Relaxed structures from a DFT study of NH3 adsorbed on Ir(111) precovered with 3.1 acac per nm²

They can include metastable forms and reference structures, such as a clean host or a free molecule. Learned potentials proposed many of the starting structures, and made any amorphous part.

A slab (C25H38Ir150NO10), relaxed in rev-vdW-DF2 with the first 100 atoms held:
224
Lattice="13.643 0 0 -6.8215 11.8152 0 0 0 30" pbc="T T F"
Ir 1.364 0.788 6
Ir 4.093 0.788 6
Ir 6.821 0.788 6
Ir 9.55 0.788 6
Ir 12.279 0.788 6
Ir 0 3.151 6
Ir 2.729 3.151 6
Ir 5.457 3.151 6
Ir 8.186 3.151 6
Ir 10.914 3.151 6
Ir -1.364 5.514 6
Ir 1.364 5.514 6
Ir 4.093 5.514 6
Ir 6.822 5.514 6
Ir 9.55 5.514 6
Ir -2.729 7.877 6
Ir 0 7.877 6
Ir 2.729 7.877 6
Ir 5.457 7.877 6
Ir 8.186 7.877 6
Ir -4.093 10.24 6
Ir -1.364 10.24 6
Ir 1.364 10.24 6
Ir 4.093 10.24 6
Ir 6.822 10.24 6
Ir 0 0 8.228
Ir 2.729 0 8.228
Ir 5.457 0 8.228
Ir 8.186 0 8.228
Ir 10.914 0 8.228
Ir -1.364 2.363 8.228
Ir 1.364 2.363 8.228
Ir 4.093 2.363 8.228
Ir 6.822 2.363 8.228
Ir 9.55 2.363 8.228
Ir -2.729 4.726 8.228
Ir 0 4.726 8.228
Ir 2.729 4.726 8.228
Ir 5.457 4.726 8.228
Ir 8.186 4.726 8.228
Ir -4.093 7.089 8.228
Ir -1.364 7.089 8.228
Ir 1.364 7.089 8.228
Ir 4.093 7.089 8.228
Ir 6.821 7.089 8.228
Ir -5.457 9.452 8.228
Ir -2.729 9.452 8.228
Ir 0 9.452 8.228
Ir 2.729 9.452 8.228
Ir 5.457 9.452 8.228
Ir 0 1.575 10.456
Ir 2.729 1.575 10.456
Ir 5.457 1.575 10.456
Ir 8.186 1.575 10.456
Ir 10.914 1.575 10.456
Ir -1.364 3.938 10.456
Ir 1.364 3.938 10.456
Ir 4.093 3.938 10.456
Ir 6.822 3.938 10.456
Ir 9.55 3.938 10.456
Ir -2.729 6.301 10.456
Ir 0 6.301 10.456
Ir 2.729 6.301 10.456
Ir 5.457 6.301 10.456
Ir 8.186 6.301 10.456
Ir -4.093 8.665 10.456
Ir -1.364 8.665 10.456
Ir 1.364 8.665 10.456
Ir 4.093 8.665 10.456
Ir 6.821 8.665 10.456
Ir -5.457 11.027 10.456
Ir -2.729 11.027 10.456
Ir 0 11.027 10.456
Ir 2.729 11.027 10.456
Ir 5.457 11.027 10.456
Ir 1.364 0.788 12.684
Ir 4.093 0.788 12.684
Ir 6.821 0.788 12.684
Ir 9.55 0.788 12.684
Ir 12.279 0.788 12.684
Ir 0 3.151 12.684
Ir 2.729 3.151 12.684
Ir 5.457 3.151 12.684
Ir 8.186 3.151 12.684
Ir 10.914 3.151 12.684
Ir -1.364 5.514 12.684
Ir 1.364 5.514 12.684
Ir 4.093 5.514 12.684
Ir 6.822 5.514 12.684
Ir 9.55 5.514 12.684
Ir -2.729 7.877 12.684
Ir 0 7.877 12.684
Ir 2.729 7.877 12.684
Ir 5.457 7.877 12.684
Ir 8.186 7.877 12.684
Ir -4.093 10.24 12.684
Ir -1.364 10.24 12.684
Ir 1.364 10.24 12.684
Ir 4.093 10.24 12.684
Ir 6.822 10.24 12.684
Ir 2.725 0.017 14.897
Ir 13.632 0.011 14.909
Ir 6.824 2.335 14.936
Ir 9.555 2.346 14.911
Ir -1.359 2.359 14.904
Ir 4.097 2.361 14.943
Ir -2.728 4.747 14.872
Ir -0.005 4.735 14.898
Ir 2.728 4.731 14.928
Ir 5.461 4.715 14.929
Ir 8.181 4.721 14.897
Ir -4.091 7.094 14.887
Ir -1.372 7.096 14.89
Ir 1.354 7.096 14.901
Ir 4.099 7.082 14.9
Ir 6.823 7.085 14.939
Ir -2.719 9.442 14.873
Ir 5.484 9.447 14.933
Ir 0.01 9.467 14.937
Ir 2.715 9.453 14.928
Ir 8.185 9.45 14.896
Ir -1.352 11.808 14.9
Ir 4.099 11.811 14.912
Ir 1.361 2.389 14.951
Ir 1.369 11.794 14.952
Ir 9.588 3.932 17.026
Ir -1.404 3.967 17.047
Ir 2.77 6.328 17.046
Ir 8.198 6.255 17.04
Ir 4.122 8.646 17.039
Ir -5.466 11.026 17.047
Ir -2.776 10.995 17.023
Ir 0.007 1.575 17.113
Ir 2.72 1.558 17.126
Ir 5.459 1.555 17.1
Ir 8.22 1.589 17.099
Ir 10.956 1.61 17.146
Ir 4.093 3.935 17.109
Ir 6.835 3.919 17.091
Ir 1.327 3.979 17.121
Ir -0.057 6.304 17.108
Ir -4.07 8.689 17.104
Ir -1.369 8.67 17.053
Ir 6.835 8.669 17.148
Ir 2.731 10.967 17.106
Ir -2.758 6.325 17.24
Ir 5.47 6.278 17.193
Ir 1.358 8.6 17.244
Ir 5.433 11.013 17.212
Ir -0.036 11.012 17.363
O 8.645 6.069 19.006
O 2.739 6.793 19.015
C 0.344 6.564 19.143
C -3.777 6.705 19.132
C -4.02 8.24 19.15
O 3.217 10.945 19.084
C 4.531 11.379 19.138
C 11.292 1.137 19.182
O 5.488 1.18 19.159
O 8.349 1.632 19.203
O -0.029 1.675 19.241
O 6.969 4.013 19.168
O 3.935 4.146 19.212
C 1.57 7.529 19.166
N 2.745 1.632 19.251
O 1.161 4.283 19.28
C 5.532 5.95 19.325
O 7.226 8.603 19.284
C -0.975 11.696 19.28
C 0.44 11.333 19.395
H 3.739 1.503 19.526
H 2.143 0.894 19.623
H 2.394 2.541 19.572
H -0.483 7.077 19.653
H -3.181 8.711 19.674
H -2.955 10.875 19.655
H 10.415 1.436 19.767
C 12.489 1.66 19.81
C 6.618 5.022 19.819
C 4.372 5.144 19.837
C 0.642 5.289 19.827
C 8.357 8.593 19.826
C 8.086 0.613 19.879
H 5.583 6.899 19.878
H 0.61 10.406 19.936
H -1.597 9.816 20.14
C -1.941 10.858 20.087
H -2.793 5.096 20.173
H 5.197 9.607 20.154
C -3.032 6.158 20.339
H 2.384 9.212 20.258
C 5.23 10.694 20.301
C 1.691 8.373 20.424
H 6.285 10.997 20.378
H -2.106 6.719 20.516
H 0.71 8.75 20.751
H -1.981 11.278 21.112
C 12.425 2.103 21.243
H 8.191 4.769 21.224
C 7.152 5.12 21.223
C 3.885 5.338 21.245
H 9.984 6.242 21.247
H 2.094 7.75 21.244
H 4.71 10.938 21.249
C 8.408 0.633 21.347
H 11.822 3.025 21.306
H 2.854 4.988 21.334
C 0.343 5.198 21.301
C 8.411 8.963 21.287
H -0.748 5.168 21.441
H -4.72 9.937 21.382
H 3.961 6.39 21.544
H 9.033 1.501 21.596
H -0.216 2.294 21.643
H 7.091 6.146 21.609
H 2.095 11.516 21.634
H 0.783 4.298 21.746
H 7.403 9.047 21.713
H 0.703 6.098 21.822
H 7.466 0.694 21.919
H 11.912 1.345 21.853
H 6.574 4.46 21.891
H 4.502 4.738 21.936
H -4.631 8.236 21.853

A slab (C25H38Ir150NO10), relaxed in rev-vdW-DF2 with the first 100 atoms held:
224
Lattice="13.643 0 0 -6.8215 11.8152 0 0 0 30" pbc="T T F"
Ir 1.364 0.788 6
Ir 4.093 0.788 6
Ir 6.821 0.788 6
Ir 9.55 0.788 6
Ir 12.279 0.788 6
Ir 0 3.151 6
Ir 2.729 3.151 6
Ir 5.457 3.151 6
Ir 8.186 3.151 6
Ir 10.914 3.151 6
Ir -1.364 5.514 6
Ir 1.364 5.514 6
Ir 4.093 5.514 6
Ir 6.822 5.514 6
Ir 9.55 5.514 6
Ir -2.729 7.877 6
Ir 0 7.877 6
Ir 2.729 7.877 6
Ir 5.457 7.877 6
Ir 8.186 7.877 6
Ir -4.093 10.24 6
Ir -1.364 10.24 6
Ir 1.364 10.24 6
Ir 4.093 10.24 6
Ir 6.822 10.24 6
Ir 0 0 8.228
Ir 2.729 0 8.228
Ir 5.457 0 8.228
Ir 8.186 0 8.228
Ir 10.914 0 8.228
Ir -1.364 2.363 8.228
Ir 1.364 2.363 8.228
Ir 4.093 2.363 8.228
Ir 6.822 2.363 8.228
Ir 9.55 2.363 8.228
Ir -2.729 4.726 8.228
Ir 0 4.726 8.228
Ir 2.729 4.726 8.228
Ir 5.457 4.726 8.228
Ir 8.186 4.726 8.228
Ir -4.093 7.089 8.228
Ir -1.364 7.089 8.228
Ir 1.364 7.089 8.228
Ir 4.093 7.089 8.228
Ir 6.821 7.089 8.228
Ir -5.457 9.452 8.228
Ir -2.729 9.452 8.228
Ir 0 9.452 8.228
Ir 2.729 9.452 8.228
Ir 5.457 9.452 8.228
Ir 0 1.575 10.456
Ir 2.729 1.575 10.456
Ir 5.457 1.575 10.456
Ir 8.186 1.575 10.456
Ir 10.914 1.575 10.456
Ir -1.364 3.938 10.456
Ir 1.364 3.938 10.456
Ir 4.093 3.938 10.456
Ir 6.822 3.938 10.456
Ir 9.55 3.938 10.456
Ir -2.729 6.301 10.456
Ir 0 6.301 10.456
Ir 2.729 6.301 10.456
Ir 5.457 6.301 10.456
Ir 8.186 6.301 10.456
Ir -4.093 8.665 10.456
Ir -1.364 8.665 10.456
Ir 1.364 8.665 10.456
Ir 4.093 8.665 10.456
Ir 6.821 8.665 10.456
Ir -5.457 11.027 10.456
Ir -2.729 11.027 10.456
Ir 0 11.027 10.456
Ir 2.729 11.027 10.456
Ir 5.457 11.027 10.456
Ir 1.364 0.788 12.684
Ir 4.093 0.788 12.684
Ir 6.821 0.788 12.684
Ir 9.55 0.788 12.684
Ir 12.279 0.788 12.684
Ir 0 3.151 12.684
Ir 2.729 3.151 12.684
Ir 5.457 3.151 12.684
Ir 8.186 3.151 12.684
Ir 10.914 3.151 12.684
Ir -1.364 5.514 12.684
Ir 1.364 5.514 12.684
Ir 4.093 5.514 12.684
Ir 6.822 5.514 12.684
Ir 9.55 5.514 12.684
Ir -2.729 7.877 12.684
Ir 0 7.877 12.684
Ir 2.729 7.877 12.684
Ir 5.457 7.877 12.684
Ir 8.186 7.877 12.684
Ir -4.093 10.24 12.684
Ir -1.364 10.24 12.684
Ir 1.364 10.24 12.684
Ir 4.093 10.24 12.684
Ir 6.822 10.24 12.684
Ir 2.725 -0.001 14.901
Ir 10.911 0.015 14.945
Ir -1.358 2.358 14.893
Ir 1.364 2.367 14.896
Ir 4.091 2.381 14.924
Ir 6.792 2.353 14.925
Ir 9.555 2.369 14.927
Ir -2.725 4.729 14.89
Ir 0.012 4.723 14.897
Ir 2.726 4.73 14.924
Ir 5.457 4.738 14.937
Ir 8.188 4.714 14.898
Ir -4.079 7.086 14.878
Ir -1.37 7.078 14.873
Ir 1.368 7.101 14.912
Ir 4.1 7.089 14.931
Ir 6.823 7.107 14.891
Ir 5.46 9.446 14.918
Ir -2.739 9.466 14.894
Ir -0.001 9.455 14.912
Ir 2.722 9.456 14.934
Ir -6.807 11.804 14.878
Ir -1.383 11.813 14.937
Ir 1.357 11.809 14.901
Ir 8.159 9.459 14.959
Ir 0.016 1.54 17.04
Ir 8.174 1.572 17.049
Ir -0.024 6.322 17.044
Ir 8.222 6.322 17.006
Ir 2.718 1.597 17.081
Ir 5.445 1.568 17.128
Ir 10.922 1.578 17.132
Ir -1.342 3.924 17.068
Ir 1.35 3.928 17.113
Ir 6.832 3.932 17.114
Ir 9.511 3.95 17.08
Ir 4.086 3.975 17.119
Ir 5.481 6.343 17.076
Ir -4.072 8.616 17.065
Ir -1.415 8.596 17.051
Ir 1.337 8.65 17.118
Ir 4.063 8.668 17.1
Ir -2.719 10.95 17.095
Ir 0.006 11.021 17.13
Ir 2.754 11.04 17.109
Ir 5.512 11.054 17.065
Ir 2.698 6.29 17.157
Ir -2.712 6.246 17.262
Ir -5.402 11.075 17.303
Ir 6.846 8.694 17.374
C 2.719 1.276 19.14
C -1.666 4.109 19.113
O 9.619 4.429 19.096
O 5.77 6.629 19.124
O -3.113 10.9 19.099
O 11.128 1.832 19.247
N 6.92 3.991 19.229
O 4.222 4.242 19.248
C -2.828 5.127 19.157
O 3.907 8.831 19.199
O 2.572 11.28 19.224
C -4.331 11.542 19.206
O 5.115 1.62 19.256
O 1.286 4.143 19.302
C 2.711 6.101 19.284
C 6.672 7.635 19.254
O 0.949 8.713 19.312
C 0.177 11.01 19.271
C 6.256 9.054 19.388
H 7.907 3.974 19.528
H 6.492 4.893 19.494
H 1.876 1.786 19.631
H 6.377 3.208 19.609
H -0.793 4.553 19.59
C 1.441 11.687 19.626
H 8.325 6.319 19.712
C 0.16 9.603 19.724
H -0.679 11.54 19.7
C 3.983 1.632 19.812
C 11.689 2.821 19.779
C 1.567 5.279 19.775
C 3.819 5.279 19.835
H 2.684 7.084 19.769
C 4.902 9.301 19.81
H 6.981 9.654 19.925
C 7.867 7.246 20.086
H 8.627 8.037 20.068
H -3.354 6.953 20.241
C -2.72 6.072 20.346
H -1.685 6.421 20.426
H -1.848 9.53 20.398
H 9.013 1.694 20.483
C -5.02 11.141 20.502
H -5.028 10.049 20.607
H -6.044 11.541 20.552
C 8.247 0.936 20.692
H 7.253 1.393 20.778
H 0.517 6.779 20.834
C -0.845 9.29 20.797
H 4.636 11.128 20.833
C 0.889 5.763 21.025
H 7.54 7.079 21.132
H -0.807 8.243 21.109
C 4.653 10.053 21.085
C -1.514 2.647 21.207
H -0.409 2.633 21.221
C 4.301 5.531 21.241
C 3.979 1.93 21.286
H 0.076 5.103 21.345
H -2.996 5.541 21.28
H 5.313 5.132 21.385
H -4.454 11.534 21.366
H 4.293 6.606 21.463
H 3.665 9.792 21.488
H 11.751 1.705 21.625
H 3.056 2.446 21.583
H 4.858 2.523 21.572
H 8.49 0.462 21.663
H -0.682 9.948 21.668
H 4.016 0.972 21.835
H -1.838 3.497 21.827
H 1.623 5.853 21.844
H 5.444 9.876 21.828
H 3.634 5.025 21.962

A slab (C25H38Ir150NO10), relaxed in rev-vdW-DF2 with the first 100 atoms held:
224
Lattice="13.643 0 0 -6.8215 11.8152 0 0 0 30" pbc="T T F"
Ir 1.364 0.788 6
Ir 4.093 0.788 6
Ir 6.821 0.788 6
Ir 9.55 0.788 6
Ir 12.279 0.788 6
Ir 0 3.151 6
Ir 2.729 3.151 6
Ir 5.457 3.151 6
Ir 8.186 3.151 6
Ir 10.914 3.151 6
Ir -1.364 5.514 6
Ir 1.364 5.514 6
Ir 4.093 5.514 6
Ir 6.822 5.514 6
Ir 9.55 5.514 6
Ir -2.729 7.877 6
Ir 0 7.877 6
Ir 2.729 7.877 6
Ir 5.457 7.877 6
Ir 8.186 7.877 6
Ir -4.093 10.24 6
Ir -1.364 10.24 6
Ir 1.364 10.24 6
Ir 4.093 10.24 6
Ir 6.822 10.24 6
Ir 0 0 8.228
Ir 2.729 0 8.228
Ir 5.457 0 8.228
Ir 8.186 0 8.228
Ir 10.914 0 8.228
Ir -1.364 2.363 8.228
Ir 1.364 2.363 8.228
Ir 4.093 2.363 8.228
Ir 6.822 2.363 8.228
Ir 9.55 2.363 8.228
Ir -2.729 4.726 8.228
Ir 0 4.726 8.228
Ir 2.729 4.726 8.228
Ir 5.457 4.726 8.228
Ir 8.186 4.726 8.228
Ir -4.093 7.089 8.228
Ir -1.364 7.089 8.228
Ir 1.364 7.089 8.228
Ir 4.093 7.089 8.228
Ir 6.821 7.089 8.228
Ir -5.457 9.452 8.228
Ir -2.729 9.452 8.228
Ir 0 9.452 8.228
Ir 2.729 9.452 8.228
Ir 5.457 9.452 8.228
Ir 0 1.575 10.456
Ir 2.729 1.575 10.456
Ir 5.457 1.575 10.456
Ir 8.186 1.575 10.456
Ir 10.914 1.575 10.456
Ir -1.364 3.938 10.456
Ir 1.364 3.938 10.456
Ir 4.093 3.938 10.456
Ir 6.822 3.938 10.456
Ir 9.55 3.938 10.456
Ir -2.729 6.301 10.456
Ir 0 6.301 10.456
Ir 2.729 6.301 10.456
Ir 5.457 6.301 10.456
Ir 8.186 6.301 10.456
Ir -4.093 8.665 10.456
Ir -1.364 8.665 10.456
Ir 1.364 8.665 10.456
Ir 4.093 8.665 10.456
Ir 6.821 8.665 10.456
Ir -5.457 11.027 10.456
Ir -2.729 11.027 10.456
Ir 0 11.027 10.456
Ir 2.729 11.027 10.456
Ir 5.457 11.027 10.456
Ir 1.364 0.788 12.684
Ir 4.093 0.788 12.684
Ir 6.821 0.788 12.684
Ir 9.55 0.788 12.684
Ir 12.279 0.788 12.684
Ir 0 3.151 12.684
Ir 2.729 3.151 12.684
Ir 5.457 3.151 12.684
Ir 8.186 3.151 12.684
Ir 10.914 3.151 12.684
Ir -1.364 5.514 12.684
Ir 1.364 5.514 12.684
Ir 4.093 5.514 12.684
Ir 6.822 5.514 12.684
Ir 9.55 5.514 12.684
Ir -2.729 7.877 12.684
Ir 0 7.877 12.684
Ir 2.729 7.877 12.684
Ir 5.457 7.877 12.684
Ir 8.186 7.877 12.684
Ir -4.093 10.24 12.684
Ir -1.364 10.24 12.684
Ir 1.364 10.24 12.684
Ir 4.093 10.24 12.684
Ir 6.822 10.24 12.684
Ir 0.01 0.002 14.919
Ir 8.197 0.022 14.919
Ir 10.922 0.016 14.932
Ir -1.349 2.365 14.898
Ir 1.371 2.363 14.892
Ir 4.07 2.355 14.882
Ir 6.819 2.365 14.881
Ir 9.557 2.384 14.921
Ir -2.717 4.725 14.907
Ir 0.002 4.734 14.929
Ir 2.731 4.743 14.901
Ir 5.449 4.743 14.892
Ir 8.179 4.734 14.892
Ir -1.359 7.095 14.914
Ir 1.367 7.092 14.94
Ir 4.088 7.101 14.902
Ir 6.809 7.091 14.943
Ir 9.534 7.104 14.938
Ir -2.742 9.447 14.94
Ir 0.002 9.444 14.903
Ir 2.719 9.466 14.927
Ir 5.451 9.482 14.944
Ir -4.105 11.808 14.894
Ir -1.378 11.806 14.873
Ir 8.161 9.433 14.952
Ir 5.452 1.574 17.02
Ir 4.074 3.889 17.049
Ir -2.709 6.292 17.049
Ir 0.004 11.053 17.037
Ir 0.041 1.595 17.101
Ir 8.148 1.595 17.105
Ir 10.87 1.609 17.067
Ir 1.411 3.928 17.072
Ir 6.793 3.913 17.078
Ir 9.597 3.983 17.068
Ir 5.456 6.231 17.079
Ir -1.351 8.648 17.145
Ir 6.791 8.637 17.145
Ir 1.364 8.658 17.111
Ir 4.077 8.673 17.108
Ir -5.441 11.029 17.117
Ir -2.655 11.043 17.061
Ir 2.715 11.043 17.12
Ir 5.485 11.061 17.117
Ir 2.756 1.535 17.248
Ir -1.344 3.894 17.227
Ir 0.023 6.259 17.152
Ir 2.777 6.299 17.217
Ir 8.18 6.253 17.209
Ir -4.099 8.643 17.152
O 10.945 2.032 19.047
O 9.472 4.491 19.043
O -2.652 11.542 19.039
C 3.005 0.48 19.145
C -0.346 1.812 19.139
C -1.544 2.801 19.148
C 7.127 4.113 19.124
C 8.277 5.167 19.14
O 4.986 6.041 19.057
C 3.762 6.684 19.14
C -4.989 11.272 19.147
O 8.012 1.854 19.232
C 4.056 8.217 19.151
N 2.768 11.216 19.231
O -0.245 6.357 19.306
C -1.222 8.568 19.273
O 6.457 8.633 19.267
O -4.213 8.972 19.258
O 1.135 8.996 19.323
O 5.545 11.381 19.255
H 9.19 0.303 19.523
H 3.744 11.165 19.544
H 6.238 4.533 19.62
C -0.042 9.387 19.628
H 2.217 10.421 19.589
H 0.496 2.271 19.677
H 3.244 8.706 19.704
H -2.115 9.009 19.728
H -5.815 11.717 19.718
C 12.836 0.585 19.836
C 7.547 2.87 19.809
C -0.969 7.223 19.844
C 5.347 8.496 19.834
C -4.602 10.014 19.835
H 2.732 5.07 20.124
H 4.007 2.088 20.151
H -2.36 4.493 20.183
H 8.998 6.921 20.17
C 3.129 1.446 20.315
C -1.574 3.745 20.329
C 2.923 6.142 20.283
C 8.256 6.124 20.316
H 1.962 6.667 20.346
H -1.083 11.142 20.279
H 2.249 2.095 20.42
H -0.599 4.237 20.437
H 7.264 6.58 20.415
C -0.238 10.514 20.603
H 0.662 11.128 20.724
H -2.596 6.706 21.111
H 8.496 5.576 21.249
H 3.463 6.258 21.244
C -1.525 6.953 21.215
C 12.755 0.58 21.34
H 3.274 0.891 21.263
C 7.467 2.805 21.307
H -1.806 3.187 21.257
C 5.35 8.567 21.336
C -4.582 9.972 21.339
H 11.788 1.032 21.624
H -0.499 10.082 21.588
H 7.52 1.767 21.662
H 6.552 3.291 21.673
H 8.327 3.364 21.717
H -1.015 6.11 21.694
H 5.162 7.555 21.733
H -4.667 8.939 21.702
H 6.316 8.922 21.715
H 4.532 9.208 21.697
H -3.612 10.382 21.673
H 5.96 11.37 21.732
H -0.093 1.188 21.792
H -1.461 7.853 21.846
H -5.369 10.602 21.775

A slab (C25H35Ir150O10), relaxed in rev-vdW-DF2 with the first 100 atoms held:
220
Lattice="13.643 0 0 -6.8215 11.8152 0 0 0 30" pbc="T T F"
Ir 1.364 0.788 6
Ir 4.093 0.788 6
Ir 6.821 0.788 6
Ir 9.55 0.788 6
Ir 12.279 0.788 6
Ir 0 3.151 6
Ir 2.729 3.151 6
Ir 5.457 3.151 6
Ir 8.186 3.151 6
Ir 10.914 3.151 6
Ir -1.364 5.514 6
Ir 1.364 5.514 6
Ir 4.093 5.514 6
Ir 6.822 5.514 6
Ir 9.55 5.514 6
Ir -2.729 7.877 6
Ir 0 7.877 6
Ir 2.729 7.877 6
Ir 5.457 7.877 6
Ir 8.186 7.877 6
Ir -4.093 10.24 6
Ir -1.364 10.24 6
Ir 1.364 10.24 6
Ir 4.093 10.24 6
Ir 6.822 10.24 6
Ir 0 0 8.228
Ir 2.729 0 8.228
Ir 5.457 0 8.228
Ir 8.186 0 8.228
Ir 10.914 0 8.228
Ir -1.364 2.363 8.228
Ir 1.364 2.363 8.228
Ir 4.093 2.363 8.228
Ir 6.822 2.363 8.228
Ir 9.55 2.363 8.228
Ir -2.729 4.726 8.228
Ir 0 4.726 8.228
Ir 2.729 4.726 8.228
Ir 5.457 4.726 8.228
Ir 8.186 4.726 8.228
Ir -4.093 7.089 8.228
Ir -1.364 7.089 8.228
Ir 1.364 7.089 8.228
Ir 4.093 7.089 8.228
Ir 6.821 7.089 8.228
Ir -5.457 9.452 8.228
Ir -2.729 9.452 8.228
Ir 0 9.452 8.228
Ir 2.729 9.452 8.228
Ir 5.457 9.452 8.228
Ir 0 1.575 10.456
Ir 2.729 1.575 10.456
Ir 5.457 1.575 10.456
Ir 8.186 1.575 10.456
Ir 10.914 1.575 10.456
Ir -1.364 3.938 10.456
Ir 1.364 3.938 10.456
Ir 4.093 3.938 10.456
Ir 6.822 3.938 10.456
Ir 9.55 3.938 10.456
Ir -2.729 6.301 10.456
Ir 0 6.301 10.456
Ir 2.729 6.301 10.456
Ir 5.457 6.301 10.456
Ir 8.186 6.301 10.456
Ir -4.093 8.665 10.456
Ir -1.364 8.665 10.456
Ir 1.364 8.665 10.456
Ir 4.093 8.665 10.456
Ir 6.821 8.665 10.456
Ir -5.457 11.027 10.456
Ir -2.729 11.027 10.456
Ir 0 11.027 10.456
Ir 2.729 11.027 10.456
Ir 5.457 11.027 10.456
Ir 1.364 0.788 12.684
Ir 4.093 0.788 12.684
Ir 6.821 0.788 12.684
Ir 9.55 0.788 12.684
Ir 12.279 0.788 12.684
Ir 0 3.151 12.684
Ir 2.729 3.151 12.684
Ir 5.457 3.151 12.684
Ir 8.186 3.151 12.684
Ir 10.914 3.151 12.684
Ir -1.364 5.514 12.684
Ir 1.364 5.514 12.684
Ir 4.093 5.514 12.684
Ir 6.822 5.514 12.684
Ir 9.55 5.514 12.684
Ir -2.729 7.877 12.684
Ir 0 7.877 12.684
Ir 2.729 7.877 12.684
Ir 5.457 7.877 12.684
Ir 8.186 7.877 12.684
Ir -4.093 10.24 12.684
Ir -1.364 10.24 12.684
Ir 1.364 10.24 12.684
Ir 4.093 10.24 12.684
Ir 6.822 10.24 12.684
Ir 2.732 0.002 14.88
Ir 13.634 0.012 14.916
Ir 6.832 2.345 14.927
Ir 9.549 2.343 14.919
Ir 1.348 2.396 14.941
Ir 4.098 2.369 14.913
Ir 12.279 2.359 14.907
Ir -2.73 4.748 14.878
Ir -0.008 4.735 14.901
Ir 2.724 4.736 14.932
Ir 5.461 4.718 14.933
Ir 8.183 4.726 14.901
Ir -4.091 7.097 14.892
Ir -1.377 7.098 14.892
Ir 1.355 7.093 14.899
Ir 4.1 7.081 14.906
Ir 6.824 7.085 14.945
Ir -2.717 9.449 14.878
Ir 2.722 9.449 14.924
Ir 5.488 9.447 14.937
Ir -5.458 9.453 14.902
Ir 0.011 9.452 14.911
Ir -1.351 11.812 14.91
Ir 1.374 11.791 14.948
Ir 4.101 11.81 14.912
Ir 2.724 1.546 17.047
Ir 9.583 3.929 17.034
Ir 8.201 6.26 17.049
Ir 4.127 8.645 17.043
Ir -1.362 8.679 17.048
Ir 0.019 1.582 17.13
Ir 5.427 1.579 17.086
Ir 8.205 1.571 17.11
Ir 10.948 1.606 17.148
Ir 4.073 3.916 17.111
Ir 6.839 3.922 17.092
Ir -1.407 3.965 17.05
Ir 1.332 3.961 17.14
Ir -0.057 6.304 17.102
Ir 2.768 6.33 17.053
Ir -4.064 8.705 17.103
Ir -5.452 11.05 17.061
Ir -2.764 11.026 17.071
Ir 2.732 10.965 17.106
Ir -2.759 6.331 17.244
Ir 5.466 6.271 17.203
Ir 1.347 8.61 17.232
Ir 6.841 8.675 17.151
Ir -0.018 11.01 17.18
Ir 5.439 11.015 17.211
O 8.649 6.102 19.015
O 2.726 6.828 19.018
C 0.341 6.576 19.135
C -3.768 6.735 19.138
C 1.548 7.553 19.149
C -4.009 8.273 19.15
O 3.216 10.912 19.071
C 4.521 11.37 19.139
C 11.267 1.123 19.184
O 5.229 1.426 19.206
O 8.222 1.432 19.217
O -0.052 1.692 19.244
O 6.988 3.998 19.168
O 3.913 4.108 19.198
O 1.146 4.286 19.271
C 5.522 5.912 19.334
O 7.235 8.614 19.279
C -0.099 11.353 19.302
C 5.42 0.216 19.559
H -0.496 7.076 19.642
H -3.166 8.76 19.662
C 7.761 0.456 19.846
H 10.376 1.407 19.762
C 12.467 1.66 19.81
C 6.618 4.998 19.825
C 4.361 5.087 19.836
C 0.652 5.298 19.819
C 8.362 8.61 19.828
H -0.079 10.399 19.839
H 5.557 6.858 19.897
H -2.78 5.129 20.183
H 2.345 9.277 20.177
H 5.204 9.603 20.155
H -3.41 11.726 20.24
C -3.025 6.19 20.347
C 5.226 10.691 20.301
C 1.639 8.455 20.367
H 6.276 11.008 20.381
H -2.103 6.755 20.53
C -2.388 11.438 20.526
H 0.653 8.863 20.631
H -2.294 10.346 20.584
C 12.401 2.111 21.241
H 8.21 4.797 21.215
C 7.155 5.092 21.228
C 3.862 5.283 21.239
H 2.002 7.873 21.235
H 4.699 10.93 21.246
C 8.147 0.31 21.29
H 11.809 3.04 21.292
C 0.382 5.217 21.298
H 9.986 6.271 21.252
C 8.396 8.963 21.292
H 2.946 4.704 21.387
H 3.686 6.35 21.427
H -4.84 9.984 21.391
H 1.815 11.151 21.435
H 4.64 0.04 21.532
H -0.707 5.235 21.464
H 8.83 1.115 21.589
H -0.237 2.292 21.639
H 7.043 6.103 21.641
H 0.795 4.297 21.728
H 7.388 8.945 21.725
H 0.794 6.098 21.811
H -4.573 8.293 21.845
H 7.249 0.33 21.929
H 11.876 1.363 21.853
H 6.617 4.382 21.879
H 4.613 4.934 21.964
